Relaxed structures: Li2PbGeSe4

One point defect at a time was put into Li2PbGeSe4: Ge-on-Li antisite; Pb-on-Se antisite; Se-on-Pb antisite. The perfect cell has 32 atoms. Its lattice was held, and the atoms relaxed.

Li2PbGeSe4 (I-42m), relaxed in SOGGA11 (VASP):
{"group": "I-42m", "cell": {"a": 6.707, "c": 7.869}, "sites": [["Ge", "2b", 0, 0, 0.5], ["Li", "4d", 0, 0.5, 0.25], ["Pb", "2a", 0, 0, 0], ["Se", "8i", 0.2053, 0.2053, 0.6726]]}

A neutral Ge-on-Li antisite in Li2PbGeSe4 (I-42m), 32-atom cell, relaxed in PBEsol (VASP):
32
Lattice="6.8471 -6.8471 0 -6.8471 -6.8471 0 0 6.8471 -7.9001" pbc="T T T"
Ge -3.364 3.438 -7.884
Ge 3.364 3.409 -7.884
Ge 0 -3.424 -6.834
Se -2.215 -4.977 -6.573
Se -4.817 -1.982 -6.558
Se 2.215 -1.87 -6.573
Se -2.03 1.982 -6.558
Li 0 3.423 -6.01
Li -3.424 0 -5.771
Se 1.259 -5.216 -5.293
Se -1.259 -1.631 -5.293
Se 5.495 -1.415 -5.3
Li 3.424 0 -5.33
Se 1.352 1.415 -5.3
Ge -0.02 -6.805 -3.962
Ge 0.02 -0.043 -3.962
Pb -3.462 -3.438 -3.895
Pb 3.462 -3.41 -3.895
Se 1.445 -8.172 -2.648
Se -1.496 -5.517 -2.591
Se 5.402 -5.523 -2.648
Se 1.496 -1.33 -2.591
Li 0 -3.424 -2.408
Li 0 -10.271 -2.194
Li 3.424 -6.847 -1.692
Li -3.424 -6.847 -1.598
Se 1.979 -4.748 -1.406
Se -1.979 -2.1 -1.406
Se -1.975 -8.96 -1.251
Se -4.873 -4.735 -1.251
Pb 0.072 -6.667 -0.041
Pb -0.072 -0.18 -0.041

A neutral Ge-on-Li antisite in Li2PbGeSe4 (I-42m), 32-atom cell, relaxed in SOGGA11 (VASP):
32
Lattice="6.7067 -6.7067 0 -6.7067 -6.7067 0 0 6.7067 -7.869" pbc="T T T"
Ge 3.273 3.322 -7.859
Ge -3.273 3.385 -7.859
Ge 0 -3.354 -6.879
Se -2.165 -4.911 -6.517
Se -4.763 -1.965 -6.482
Se 2.165 -1.796 -6.517
Se -1.943 1.964 -6.482
Li -3.353 0 -6.004
Li 0 3.353 -5.852
Se 1.298 -5.207 -5.39
Se -1.298 -1.5 -5.39
Li 3.353 0 -5.378
Se 5.351 -1.401 -5.275
Se 1.356 1.401 -5.275
Ge 0.011 -6.685 -3.919
Pb 3.38 -3.36 -3.926
Pb -3.38 -3.347 -3.926
Ge -0.011 -0.022 -3.919
Se -1.452 -5.348 -2.558
Se 1.452 -1.359 -2.558
Se 1.415 -8.078 -2.536
Se 5.292 -5.336 -2.536
Li 0 -3.354 -2.085
Li 0 -10.06 -1.992
Li -3.353 -6.707 -1.778
Li 3.353 -6.707 -1.788
Se 1.928 -4.714 -1.43
Se -1.928 -1.993 -1.43
Se -1.958 -8.73 -1.276
Se -4.749 -4.684 -1.276
Pb 0.026 -6.612 -0.027
Pb -0.026 -0.095 -0.027

A neutral Pb-on-Se antisite in Li2PbGeSe4 (I-42m), 32-atom cell, relaxed in PBEsol (VASP):
32
Lattice="6.8471 -6.8471 0 -6.8471 -6.8471 0 0 6.8471 -7.9001" pbc="T T T"
Pb 6.788 -0.059 -7.86
Ge -3.457 -3.457 -7.639
Li -0.478 -2.865 -6.831
Li -2.865 -0.478 -6.831
Se 1.926 -2.16 -6.533
Se -2.16 1.926 -6.533
Se -1.969 -4.858 -6.369
Se -4.858 -1.969 -6.369
Li 3.396 -0.085 -5.839
Li -0.085 3.396 -5.839
Pb 1.614 -5.233 -5.62
Se 1.397 1.397 -5.237
Se 5.349 -1.498 -5.14
Se -1.423 -1.423 -5.039
Ge 0.015 -6.832 -4.01
Ge 0.02 0.02 -3.889
Pb 3.439 -3.409 -3.759
Pb -3.417 -3.417 -3.73
Se 1.33 -8.208 -2.507
Se -1.36 -5.517 -2.507
Se 5.476 -5.445 -2.543
Se 1.402 -1.371 -2.543
Li 3.433 -6.867 -2.074
Li -0.019 -3.414 -2.074
Li -0.026 -10.242 -2.041
Li -3.395 -6.873 -2.041
Se -4.836 -4.836 -1.377
Se 2.102 -4.745 -1.282
Se -2.069 -2.069 -1.278
Se -1.999 -8.847 -0.969
Pb 0.199 -6.648 -0.089
Ge -3.47 -3.47 -0.009

A neutral Se-on-Pb antisite in Li2PbGeSe4 (I-42m), 32-atom cell, relaxed in PBEsol (VASP):
32
Lattice="6.8471 -6.8471 0 -6.8471 -6.8471 0 0 6.8471 -7.9001" pbc="T T T"
Ge 3.374 3.34 -7.84
Se 2 -2.209 -6.632
Se -2.01 1.985 -6.598
Se -2.208 -5.021 -6.489
Se -4.778 -2.113 -6.5
Li -0.209 -3.358 -6.073
Li -3.53 0.034 -6.074
Li 3.311 -0.21 -5.91
Li 0.007 3.393 -5.941
Se 1.181 -5.452 -5.463
Se 5.369 -1.524 -5.26
Se 1.35 1.293 -5.286
Se -1.487 -1.309 -5.19
Ge -0.079 -6.937 -4.036
Pb 3.416 -3.287 -3.954
Pb -3.429 -3.247 -3.952
Ge 0.068 -0.089 -3.869
Se 1.476 -8.157 -2.715
Se -1.361 -5.556 -2.618
Se 1.466 -1.524 -2.644
Se 5.653 -5.452 -2.442
Li -3.324 -7.057 -1.993
Li -0.02 -3.455 -1.965
Li 0.195 -10.204 -1.835
Li 3.518 -6.813 -1.828
Se -4.652 -5.019 -1.418
Se -2.08 -2.112 -1.404
Se -2.011 -9.054 -1.272
Se 1.999 -4.861 -1.308
Ge -3.385 -3.508 -0.066
Se -0.007 -12.251 -0.003
Pb -0.006 -6.73 -0.003
